Relaxed structures from a DFT study of an O vacancy holding one H in amorphous In-Ga-Zn oxide (In:Ga:Zn = 4:2:3)

They can include metastable forms and reference structures, such as a clean host or a free molecule. Learned potentials proposed many of the starting structures, and made any amorphous part.

A periodic cell (Ga16HIn32O95Zn24, charge +1), relaxed in HSE06:
168
Lattice="12.9624 0 0 0 12.9624 0 0 0 12.9624" pbc="T T T"
In 12.554 2.413 0.004
Ga 0.821 9.063 0.055
In 1.118 5.636 0.268
O 2.366 10.064 0.305
Zn 4.642 4.219 0.462
Zn 2.651 1.702 0.652
Zn 1.578 11.857 0.654
O 9.549 12.285 0.663
Zn 5.009 11.754 0.757
O 12.65 11.977 0.782
Ga 9.595 1.112 1.009
In 6.322 1.713 0.995
O 9.759 5.163 0.972
O 12.904 4.114 1.218
O 7.621 7.61 1.152
O 3.136 12.767 1.18
In 9.751 7.347 1.34
O 4.084 7.354 1.268
O 12.515 9.082 1.346
Zn 5.958 6.692 1.398
In 7.469 9.652 1.383
In 11.01 10.737 1.381
O 11.238 1.684 1.514
O 6.284 3.661 1.511
Zn 3.515 9.182 1.695
O 1.035 1.785 1.76
O 5.261 10.076 1.849
Zn 11.254 4.835 2.05
O 1.179 6.415 2.131
O 9.547 9.414 2.135
O 5.586 0.105 2.154
O 8.205 1.251 2.243
O 3.683 4.312 2.294
In 12.611 0.287 2.554
In 3.126 6.31 2.804
O 11.201 6.821 2.76
Ga 0.379 3.145 2.981
Zn 7.295 12.631 3.029
In 0.121 7.955 3.062
Ga 6.353 4.206 3.241
O 6.103 6.024 3.225
O 2.304 8.742 3.167
O 11.261 11.822 3.202
In 3.517 12.836 3.168
O 7.473 10.73 3.262
O 11.834 4.084 3.747
O 1.421 12.295 3.749
Ga 3.505 3.304 3.823
O 7.927 3.755 4.026
Zn 8.591 1.917 4.073
O 1.728 3.678 4.14
Zn 9.017 9.707 4.062
In 5.622 10.135 4.06
Zn 1.829 10.377 4.054
O 12.837 1.651 4.171
O 3.6 1.491 4.377
O 3.851 11.174 4.367
O 5.217 3.477 4.548
Zn 11.226 5.908 4.501
O 12.957 9.557 4.501
Ga 6.584 7.102 4.619
O 8.174 8.045 4.696
O 5.149 8.239 4.722
O 7.283 0.525 4.833
O 3.039 6.006 4.81
O 0.001 6.711 5.013
In 11.756 11.202 5.103
Zn 11.488 2.643 5.18
In 1.227 0.564 5.521
In 5.643 1.673 5.544
In 1.233 5.124 5.537
O 9.673 2.219 5.637
O 9.708 10.781 5.58
O 9.886 5.594 5.789
In 3.35 7.802 5.835
In 8.177 4.292 5.961
O 6.287 10.901 5.958
Zn 7.983 11.94 5.962
O 6.949 6.095 6.16
O 12.366 12.809 6.235
Zn 4.255 11.544 6.305
In 0.45 8.33 6.364
O 12.521 3.766 6.551
In 8.939 7.349 6.562
O 4.82 0.365 6.907
O 2.315 12.025 6.888
O 1.871 1.834 7.007
O 6.903 2.702 6.973
O 10.928 7.88 7.042
O 3.928 9.654 7.148
O 12.538 10.152 7.097
H 2.998 9.894 7.188
Zn 10.946 4.625 7.272
O 1.898 4.709 7.454
O 4.3 6.778 7.503
O 8.426 9.238 7.595
Zn 6.53 9.916 7.598
In 10.447 9.87 7.582
In 8.921 1.889 7.658
Ga 0.891 3.18 7.787
O 9.152 3.984 7.763
O 7.971 12.875 7.836
Zn 3.192 0.773 7.944
Ga 6.248 6.458 7.912
Zn 11.698 0.059 8.026
In 1.078 11.037 8.219
O 0.334 7.559 8.356
Zn 6.002 12.837 8.436
O 8.154 6.594 8.488
O 10.678 1.554 8.594
In 3.54 5.191 8.642
O 6.109 8.24 8.563
O 10.455 11.621 8.566
O 5.725 4.806 8.699
Ga 6.375 3.083 8.781
Ga 11.509 7.302 8.819
O 10.985 5.524 8.997
In 4.105 8.529 9.035
O 5.762 11.036 9.074
O 5.542 1.557 9.335
Ga 8.865 12.05 9.257
O 0.335 2.638 9.42
Zn 8.952 5.026 9.413
O 0.07 12.366 9.391
O 2.211 9.722 9.48
In 8.29 8.463 9.591
O 10.431 8.713 9.571
O 7.984 2.675 9.686
O 3.104 0.383 9.82
O 3.262 3.551 9.807
O 3.12 6.861 10.013
Zn 11.427 2.265 10.145
In 1.151 7.776 10.255
O 8.269 10.634 10.283
In 1.208 0.969 10.412
Zn 11.94 5.204 10.689
O 12.143 7.184 10.747
O 9.013 0.072 10.834
In 6.199 10.268 11.024
In 4.657 1 11.131
O 4.344 9.071 11.141
Ga 8.077 1.63 11.171
Ga 2.223 3.906 11.198
O 7.092 8.312 11.207
In 2.992 10.768 11.218
O 0.774 5.031 11.27
O 8.542 5.179 11.283
Ga 11.142 8.766 11.364
O 12.939 9.598 11.428
O 12.182 0.964 11.475
In 12.342 11.789 11.475
O 11.152 3.643 11.601
O 1.498 12.141 11.659
O 4.718 11.83 11.795
O 6.605 1.022 12.044
O 1.6 2.349 12.039
Zn 7.433 6.616 11.999
O 10.642 10.633 11.978
Ga 8.935 11.5 12.008
In 3.905 7.014 12.056
O 1.692 7.558 12.345
Ga 9.524 4.167 12.435
O 9.955 7.929 12.401
O 3.041 4.993 12.539
O 5.646 5.915 12.562
O 8.936 2.372 12.675
O 7.291 10.921 12.767
O 4.371 2.202 12.894

A periodic cell (Ga16HIn32O95Zn24, charge +1), relaxed in r2SCAN:
168
Lattice="12.9624 0 0 0 12.9624 0 0 0 12.9624" pbc="T T T"
Ga 0.806 9.101 0.054
In 1.09 5.694 0.279
O 2.348 10.108 0.312
Zn 4.692 4.193 0.368
Zn 2.675 1.768 0.682
Zn 1.566 11.918 0.667
O 9.545 12.304 0.672
Zn 5.044 11.804 0.758
O 12.637 11.999 0.779
Ga 9.603 1.129 1.016
In 6.339 1.712 0.991
O 9.701 5.144 0.967
O 12.881 4.166 1.216
O 7.599 7.58 1.218
O 3.149 12.807 1.163
O 4.086 7.315 1.3
In 9.731 7.335 1.334
O 12.492 9.069 1.342
Zn 5.965 6.633 1.398
In 7.464 9.64 1.373
In 11.001 10.758 1.389
O 11.236 1.733 1.523
O 6.325 3.689 1.464
Zn 3.6 9.184 1.518
O 1.045 1.838 1.756
O 5.268 10.111 1.83
Zn 11.165 4.757 2.047
O 9.554 9.401 2.131
O 5.584 0.124 2.209
O 3.671 4.053 2.23
O 1.272 6.471 2.162
O 8.205 1.269 2.25
In 12.611 0.32 2.559
O 11.166 6.773 2.748
In 3.234 6.032 2.763
Ga 0.378 3.208 2.979
In 0.02 7.907 3.05
O 2.267 8.969 3.015
Zn 7.333 12.63 3.036
Ga 6.315 4.129 3.23
O 5.918 5.941 3.249
O 7.492 10.738 3.241
O 11.219 11.873 3.206
In 3.498 12.77 3.167
H 2.689 8.368 3.645
O 11.79 4.077 3.74
O 1.359 12.31 3.703
Ga 3.436 3.108 3.805
O 7.904 3.76 4.02
Zn 8.614 1.927 4.072
O 1.75 3.816 4.105
Zn 9.01 9.698 4.054
In 5.631 10.172 4.072
O 12.88 1.721 4.16
Zn 1.75 10.478 4.19
O 3.777 11.111 4.4
O 3.333 1.378 4.466
O 5.177 3.267 4.468
Zn 11.193 5.858 4.495
O 12.941 9.555 4.473
Ga 6.536 7.081 4.582
O 8.147 8.014 4.627
O 5.122 8.249 4.637
O 7.353 0.503 4.846
O 2.922 6.307 4.763
O 12.904 6.723 4.987
In 11.749 11.268 5.112
Zn 11.512 2.614 5.211
In 1.28 0.647 5.5
In 5.696 1.572 5.606
O 9.681 2.256 5.63
In 1.264 5.216 5.57
O 9.706 10.768 5.574
O 9.875 5.603 5.803
O 6.329 10.903 5.932
In 8.177 4.291 5.967
In 3.44 7.941 6.011
Zn 8.01 11.89 5.98
O 6.93 6.096 6.143
O 12.341 12.938 6.183
In 0.284 8.342 6.361
Zn 4.101 11.392 6.404
O 12.541 3.798 6.541
In 8.919 7.375 6.53
O 2.259 12.09 6.837
O 4.798 0.256 6.899
O 1.904 1.897 7.049
O 6.913 2.692 6.972
O 10.95 7.908 7.018
O 12.502 10.237 7.058
O 4.09 9.596 7.184
Zn 10.952 4.616 7.268
O 1.902 4.766 7.493
O 4.351 6.719 7.498
Zn 6.333 9.83 7.533
O 8.373 9.242 7.562
In 10.404 9.895 7.584
In 8.944 1.865 7.658
Ga 0.892 3.225 7.807
O 9.167 3.971 7.773
O 7.955 12.866 7.84
Zn 3.201 0.779 7.938
Ga 6.265 6.439 7.932
Zn 11.753 0.049 8.012
In 1.158 10.979 8.177
O 0.318 7.598 8.361
Zn 5.98 12.767 8.436
O 8.18 6.582 8.469
O 10.741 1.574 8.554
O 10.465 11.65 8.583
O 5.761 4.785 8.736
In 3.573 5.183 8.684
O 6.132 8.188 8.671
Ga 6.39 3.059 8.787
Ga 11.487 7.315 8.83
O 10.993 5.526 8.989
In 4.098 8.612 9.057
O 5.71 10.992 9.101
O 5.527 1.528 9.286
Ga 8.857 12.051 9.261
Zn 8.96 5.021 9.403
O 0.114 12.343 9.356
O 0.343 2.699 9.453
O 2.191 9.72 9.538
In 8.228 8.474 9.579
O 10.4 8.723 9.562
O 8.002 2.643 9.679
O 3.105 0.328 9.805
O 3.304 3.533 9.861
O 3.134 6.881 10.01
Zn 11.418 2.286 10.132
In 1.148 7.781 10.267
O 8.256 10.643 10.294
In 1.209 0.979 10.389
Zn 11.947 5.205 10.68
O 9.054 0.075 10.838
O 12.122 7.191 10.758
In 4.653 1.012 11.108
In 6.188 10.281 11.058
Ga 8.091 1.612 11.172
Ga 2.218 3.924 11.217
O 4.333 9.09 11.208
In 2.983 10.827 11.217
O 0.79 5.083 11.254
O 8.524 5.165 11.259
O 7.118 8.341 11.293
Ga 11.105 8.768 11.368
O 12.912 9.61 11.427
In 12.325 11.792 11.439
O 12.168 0.977 11.451
O 11.155 3.653 11.595
O 1.478 12.184 11.678
O 4.722 11.862 11.812
O 6.612 0.997 12.034
O 1.609 2.358 12.044
Zn 7.459 6.617 11.986
In 3.919 7.021 12.048
O 10.619 10.621 11.996
Ga 8.927 11.511 12.017
Ga 9.512 4.162 12.414
O 1.695 7.593 12.362
O 9.902 7.895 12.374
O 5.665 5.895 12.543
O 3.039 5.011 12.577
O 8.928 2.372 12.677
O 7.276 10.971 12.796
O 4.392 2.214 12.873
In 12.566 2.428 12.958

A periodic cell (Ga16HIn32O95Zn24, charge +1), relaxed in HSE06:
168
Lattice="12.9624 0 0 0 12.9624 0 0 0 12.9624" pbc="T T T"
Ga 0.815 9.083 0.057
In 1.082 5.689 0.283
O 2.362 10.082 0.307
Zn 4.662 4.173 0.387
Zn 2.655 1.733 0.663
Zn 1.57 11.884 0.662
O 9.552 12.294 0.661
Zn 5.009 11.808 0.768
O 12.643 11.998 0.779
Ga 9.6 1.117 1.006
In 6.335 1.712 0.991
O 9.69 5.151 0.954
O 12.875 4.167 1.219
O 3.134 12.792 1.188
O 4.08 7.305 1.295
In 9.689 7.344 1.339
O 7.585 7.642 1.348
Zn 5.979 6.653 1.39
O 12.523 9.093 1.359
In 7.469 9.681 1.403
In 11.012 10.761 1.39
O 11.236 1.717 1.502
O 6.296 3.67 1.484
Zn 3.615 9.175 1.541
O 1.027 1.842 1.754
O 5.266 10.13 1.848
Zn 11.168 4.791 2.034
O 1.258 6.501 2.143
O 9.564 9.428 2.133
O 5.571 0.141 2.203
O 8.207 1.263 2.241
O 3.676 4.084 2.263
In 12.611 0.325 2.554
O 11.144 6.789 2.747
In 3.208 6.048 2.753
Ga 0.355 3.205 2.98
O 2.288 8.964 3.032
Zn 7.305 12.646 3.047
In 12.957 7.912 3.052
Ga 6.277 4.127 3.246
O 11.247 11.868 3.202
In 3.488 12.776 3.181
O 5.931 5.941 3.251
O 7.48 10.75 3.263
O 11.773 4.085 3.729
H 2.671 8.354 3.671
O 1.357 12.307 3.705
Ga 3.406 3.117 3.817
Zn 8.605 1.931 4.072
O 7.854 3.742 4.051
O 1.725 3.837 4.095
Zn 9.006 9.688 4.055
In 5.63 10.173 4.092
O 12.863 1.716 4.157
Zn 1.745 10.475 4.175
O 3.262 1.387 4.434
O 3.793 11.13 4.401
O 5.148 3.238 4.479
Zn 11.202 5.872 4.501
O 12.936 9.553 4.461
Ga 6.542 7.078 4.583
O 2.935 6.314 4.745
O 8.146 8.014 4.655
O 5.136 8.256 4.655
O 7.348 0.511 4.853
O 12.915 6.74 4.998
In 11.756 11.248 5.1
Zn 11.506 2.64 5.204
In 1.269 0.639 5.49
In 5.729 1.592 5.633
O 9.678 2.252 5.633
In 1.28 5.239 5.558
O 9.725 10.759 5.566
O 9.866 5.607 5.795
O 6.332 10.91 5.938
In 8.182 4.299 5.971
In 3.448 7.947 6.019
Zn 8.016 11.888 5.988
O 6.928 6.091 6.147
O 12.367 12.886 6.185
In 0.428 8.364 6.349
Zn 4.102 11.394 6.412
O 12.537 3.809 6.54
In 8.912 7.373 6.54
O 4.801 0.28 6.894
O 2.266 12.09 6.859
O 1.885 1.889 7.027
O 6.92 2.705 6.987
O 10.916 7.894 7.029
O 12.532 10.199 7.059
O 4.126 9.592 7.199
Zn 10.953 4.642 7.261
O 1.916 4.755 7.462
O 4.348 6.717 7.497
Zn 6.332 9.834 7.547
O 8.378 9.247 7.564
In 10.423 9.873 7.564
In 8.951 1.873 7.663
Ga 0.893 3.224 7.786
O 9.174 3.969 7.763
O 7.966 12.874 7.842
Zn 3.19 0.785 7.927
Ga 6.261 6.436 7.931
Zn 11.745 0.035 8.007
In 1.149 10.991 8.182
O 0.326 7.609 8.345
Zn 5.989 12.778 8.432
O 8.175 6.587 8.467
O 10.451 11.629 8.539
O 10.726 1.549 8.567
O 5.756 4.787 8.741
In 3.56 5.202 8.676
O 6.129 8.175 8.678
Ga 6.393 3.063 8.799
Ga 11.501 7.326 8.81
O 11 5.539 8.986
In 4.108 8.612 9.059
O 5.736 11.002 9.122
O 5.537 1.533 9.306
Ga 8.864 12.038 9.251
O 0.355 2.682 9.43
Zn 8.986 5.035 9.381
O 0.109 12.334 9.367
O 2.203 9.739 9.536
In 8.251 8.484 9.56
O 10.41 8.721 9.567
O 8.002 2.627 9.674
O 3.103 0.382 9.808
O 3.287 3.584 9.861
O 3.123 6.901 10.006
Zn 11.441 2.276 10.127
In 1.149 7.82 10.246
O 8.268 10.631 10.287
In 1.207 0.975 10.392
Zn 11.942 5.223 10.684
O 12.149 7.204 10.731
O 9.036 0.059 10.829
In 4.661 0.997 11.111
In 6.207 10.256 11.056
Ga 8.09 1.603 11.168
Ga 2.205 3.921 11.223
O 8.516 5.124 11.235
O 4.35 9.079 11.203
In 2.997 10.804 11.231
O 0.764 5.048 11.296
O 7.159 8.31 11.271
Ga 11.127 8.773 11.361
O 12.932 9.609 11.436
O 12.189 0.975 11.458
In 12.349 11.794 11.455
O 11.149 3.655 11.59
O 1.498 12.168 11.671
Zn 7.347 6.523 11.832
O 4.721 11.851 11.812
O 6.61 1.014 12.041
O 1.598 2.354 12.041
O 10.645 10.635 11.977
Ga 8.945 11.496 12.006
In 3.88 7.013 12.052
O 1.688 7.579 12.345
Ga 9.51 4.155 12.413
O 9.986 7.897 12.413
O 5.629 5.898 12.544
O 3.022 5.009 12.586
O 8.934 2.362 12.667
O 7.3 10.933 12.775
O 4.379 2.195 12.868
In 12.561 2.436 12.956

A periodic cell (Ga16HIn32O95Zn24, charge +1), relaxed in r2SCAN:
168
Lattice="12.9624 0 0 0 12.9624 0 0 0 12.9624" pbc="T T T"
Ga 0.821 9.092 0.096
In 1.162 5.635 0.321
O 2.366 10.094 0.328
Zn 4.653 4.229 0.45
O 9.558 12.3 0.649
Zn 2.664 1.731 0.651
Zn 1.572 11.896 0.665
Zn 5.016 11.777 0.761
O 12.642 11.99 0.769
Ga 9.605 1.123 1.01
In 6.332 1.711 0.979
O 9.723 5.147 0.995
O 12.886 4.133 1.22
O 7.624 7.588 1.168
O 3.149 12.79 1.158
In 9.758 7.346 1.348
O 4.103 7.359 1.278
Zn 5.966 6.662 1.395
O 12.494 9.085 1.361
In 7.452 9.644 1.363
In 11.003 10.758 1.391
O 11.241 1.714 1.525
O 6.305 3.681 1.464
Zn 3.526 9.19 1.701
O 1.055 1.817 1.754
O 5.255 10.103 1.838
Zn 11.217 4.816 2.062
O 9.55 9.409 2.116
O 5.584 0.121 2.191
O 8.203 1.26 2.236
O 1.228 6.366 2.211
O 3.691 4.3 2.299
In 12.627 0.305 2.556
O 11.212 6.81 2.756
In 3.201 6.329 2.878
Ga 0.379 3.188 2.973
Zn 7.325 12.628 3.026
In 0.131 7.94 3.056
Ga 6.337 4.168 3.216
O 6.034 5.986 3.232
O 2.292 8.753 3.154
O 7.502 10.736 3.234
O 11.214 11.881 3.2
In 3.508 12.821 3.164
O 1.386 12.301 3.71
Ga 3.47 3.243 3.797
O 11.826 4.108 3.758
O 7.926 3.76 3.999
Zn 9.028 9.709 4.048
Zn 1.82 10.408 3.991
Zn 8.609 1.922 4.058
O 1.726 3.737 4.14
In 5.634 10.183 4.065
O 12.855 1.695 4.166
O 3.392 1.456 4.429
O 3.812 11.158 4.383
O 5.21 3.332 4.474
Zn 11.207 5.928 4.505
O 12.943 9.604 4.469
Ga 6.591 7.103 4.583
O 8.202 8.021 4.641
O 5.156 8.242 4.618
O 7.344 0.508 4.834
O 3.03 6.11 4.903
O 12.934 6.752 5.009
In 11.776 11.265 5.094
Zn 11.491 2.652 5.174
In 1.31 0.683 5.498
In 1.225 5.174 5.533
In 5.671 1.591 5.56
O 9.681 2.238 5.621
O 9.739 10.767 5.574
O 9.88 5.593 5.792
In 8.159 4.293 5.947
In 3.431 7.951 5.894
O 6.355 10.902 5.921
Zn 8.022 11.898 5.968
O 6.941 6.112 6.152
O 12.433 12.85 6.236
In 0.531 8.413 6.269
Zn 4.093 11.416 6.391
O 12.524 3.786 6.539
In 8.925 7.356 6.553
O 4.803 0.282 6.881
O 2.294 12.177 6.879
O 1.948 2.009 7.017
O 6.896 2.693 6.957
O 10.951 7.852 7.074
O 4.08 9.601 7.123
O 12.562 10.104 7.162
Zn 10.924 4.592 7.257
O 4.33 6.765 7.503
Zn 6.337 9.838 7.517
In 8.922 1.867 7.639
O 1.7 4.955 7.598
O 8.389 9.235 7.556
In 10.433 9.867 7.571
Ga 0.87 3.256 7.828
O 9.138 3.973 7.757
O 7.955 12.87 7.829
Zn 3.229 0.862 7.941
Ga 6.254 6.451 7.931
Zn 11.735 0.062 8.017
H 0.795 6.358 8.109
In 1.169 11.046 8.168
O 0.414 7.262 8.297
Zn 5.977 12.779 8.412
O 8.17 6.569 8.493
O 10.463 11.639 8.546
O 10.709 1.571 8.559
O 5.729 4.79 8.714
In 3.548 5.218 8.654
O 6.133 8.204 8.657
Ga 6.368 3.063 8.767
Ga 11.425 7.255 8.821
O 10.982 5.463 9.007
In 4.078 8.606 8.99
O 5.708 11.004 9.08
Ga 8.864 12.052 9.242
O 5.504 1.537 9.279
O 0.305 2.688 9.45
Zn 8.921 4.979 9.419
O 0.095 12.354 9.369
O 2.145 9.687 9.509
In 8.224 8.479 9.569
O 10.399 8.717 9.565
O 7.981 2.666 9.675
O 3.201 3.538 9.749
O 3.096 0.364 9.797
O 3.104 6.893 10.009
Zn 11.389 2.275 10.142
In 1.167 7.813 10.329
O 8.257 10.651 10.279
In 1.199 0.981 10.39
O 12.153 7.212 10.645
Zn 11.953 5.19 10.695
O 9.052 0.083 10.82
In 6.184 10.285 11.037
In 4.652 0.993 11.113
O 4.328 9.086 11.148
Ga 8.089 1.623 11.164
Ga 2.208 3.924 11.18
In 2.977 10.786 11.227
O 0.782 5.087 11.282
O 8.525 5.167 11.282
O 7.134 8.356 11.292
Ga 11.118 8.777 11.356
O 12.936 9.585 11.446
In 12.331 11.789 11.449
O 12.163 0.971 11.456
O 11.147 3.647 11.606
O 1.487 12.166 11.668
O 4.712 11.847 11.804
O 6.609 1 12.019
O 1.604 2.364 12.028
Zn 7.469 6.632 12.01
O 10.624 10.613 11.974
Ga 8.926 11.514 12
In 3.934 7.043 12.053
Ga 9.512 4.17 12.443
O 1.693 7.57 12.41
O 10.001 7.822 12.372
O 3.066 4.992 12.515
O 5.669 5.919 12.545
O 8.927 2.372 12.675
O 7.277 10.97 12.779
O 4.38 2.214 12.882
In 12.556 2.42 12.958

A periodic cell (Ga16HIn32O95Zn24, charge +1), relaxed in HSE06:
168
Lattice="12.9624 0 0 0 12.9624 0 0 0 12.9624" pbc="T T T"
Ga 0.825 9.082 0.097
In 1.149 5.636 0.317
O 2.374 10.078 0.318
Zn 4.633 4.212 0.462
Zn 2.646 1.71 0.639
O 9.565 12.295 0.632
Zn 1.575 11.872 0.656
Zn 4.988 11.777 0.771
O 12.646 11.99 0.765
Ga 9.601 1.116 1
In 6.321 1.707 0.984
O 9.711 5.154 0.987
O 12.88 4.136 1.217
O 7.616 7.621 1.194
O 3.135 12.783 1.178
O 4.091 7.342 1.292
In 9.737 7.354 1.345
Zn 5.97 6.67 1.407
O 12.518 9.113 1.376
In 7.45 9.664 1.375
In 11.008 10.762 1.381
O 11.24 1.702 1.503
O 6.277 3.659 1.491
Zn 3.528 9.176 1.712
O 1.036 1.825 1.752
O 5.251 10.106 1.849
Zn 11.22 4.844 2.044
O 9.551 9.425 2.104
O 5.571 0.131 2.191
O 8.205 1.253 2.229
O 1.215 6.391 2.186
O 3.699 4.299 2.332
In 12.625 0.314 2.543
O 11.2 6.827 2.752
In 3.17 6.312 2.872
Ga 0.352 3.188 2.974
Zn 7.305 12.635 3.031
In 0.121 7.95 3.056
O 2.265 8.764 3.14
Ga 6.284 4.153 3.24
O 6.047 5.976 3.243
O 7.488 10.736 3.239
O 11.226 11.886 3.179
In 3.492 12.815 3.175
O 11.799 4.108 3.742
O 1.37 12.288 3.704
Ga 3.423 3.224 3.807
O 7.861 3.734 4.041
Zn 9.018 9.695 4.041
Zn 1.803 10.404 3.994
Zn 8.604 1.926 4.058
O 1.694 3.779 4.123
In 5.632 10.182 4.075
O 12.839 1.69 4.164
O 3.271 1.449 4.395
O 3.821 11.165 4.381
O 5.165 3.269 4.479
Zn 11.218 5.933 4.5
O 12.923 9.601 4.484
Ga 6.592 7.094 4.591
O 5.171 8.249 4.637
O 8.199 8.013 4.655
O 7.35 0.507 4.838
O 3.035 6.123 4.89
O 12.946 6.762 5.011
In 11.764 11.264 5.062
Zn 11.489 2.674 5.174
In 1.299 0.67 5.481
In 1.241 5.199 5.537
In 5.727 1.603 5.601
O 9.678 2.247 5.625
O 9.755 10.754 5.561
O 9.877 5.602 5.785
In 3.449 7.948 5.907
O 6.357 10.905 5.92
In 8.177 4.301 5.954
Zn 8.028 11.893 5.978
O 6.942 6.104 6.157
O 12.454 12.793 6.231
In 0.592 8.427 6.252
Zn 4.09 11.413 6.394
O 12.52 3.803 6.541
In 8.921 7.358 6.556
O 4.805 0.303 6.874
O 2.296 12.166 6.896
O 1.917 1.989 7.001
O 6.913 2.705 6.978
O 10.928 7.843 7.081
O 4.106 9.595 7.144
O 12.597 10.045 7.213
Zn 10.925 4.621 7.259
O 4.331 6.759 7.51
Zn 6.33 9.842 7.524
In 8.938 1.88 7.648
O 1.719 4.94 7.579
O 8.402 9.239 7.55
In 10.453 9.854 7.557
Ga 0.869 3.254 7.811
O 9.146 3.977 7.757
O 7.966 12.884 7.828
Zn 3.209 0.856 7.925
Ga 6.257 6.445 7.933
Zn 11.736 0.046 8.011
H 0.807 6.369 8.098
In 1.166 11.047 8.18
O 0.431 7.267 8.277
Zn 5.985 12.79 8.411
O 8.17 6.579 8.485
O 10.449 11.628 8.503
O 10.71 1.554 8.562
O 5.73 4.79 8.719
In 3.546 5.231 8.66
O 6.135 8.194 8.656
Ga 6.38 3.068 8.785
Ga 11.443 7.269 8.812
O 10.987 5.484 9.011
In 4.094 8.603 9
O 5.732 11.013 9.095
Ga 8.872 12.049 9.232
O 5.53 1.539 9.303
O 0.322 2.676 9.434
Zn 8.938 5.003 9.412
O 0.097 12.349 9.377
In 8.242 8.49 9.545
O 2.164 9.7 9.519
O 10.407 8.715 9.567
O 7.99 2.663 9.68
O 3.098 0.42 9.8
O 3.201 3.58 9.764
O 3.105 6.908 10.013
Zn 11.414 2.268 10.136
In 1.182 7.846 10.312
O 8.27 10.65 10.268
In 1.201 0.979 10.394
O 12.189 7.234 10.614
Zn 11.948 5.212 10.702
O 9.036 0.077 10.81
In 6.204 10.271 11.032
In 4.661 0.987 11.116
O 4.347 9.078 11.15
Ga 8.087 1.619 11.165
Ga 2.199 3.923 11.191
In 2.994 10.767 11.244
O 0.764 5.064 11.311
O 8.52 5.158 11.276
O 7.173 8.347 11.264
Ga 11.14 8.788 11.347
O 12.183 0.97 11.461
O 12.951 9.591 11.453
In 12.354 11.794 11.461
O 11.142 3.653 11.601
O 1.508 12.153 11.657
O 4.714 11.841 11.804
O 6.608 1.017 12.032
O 1.593 2.363 12.028
Zn 7.408 6.598 11.951
O 10.644 10.625 11.956
Ga 8.939 11.506 11.986
In 3.909 7.036 12.067
Ga 9.51 4.17 12.441
O 1.69 7.566 12.395
O 10.103 7.804 12.4
O 3.049 4.992 12.531
O 5.642 5.928 12.555
O 8.935 2.369 12.667
O 7.298 10.94 12.762
O 4.369 2.199 12.877
In 12.549 2.43 12.954
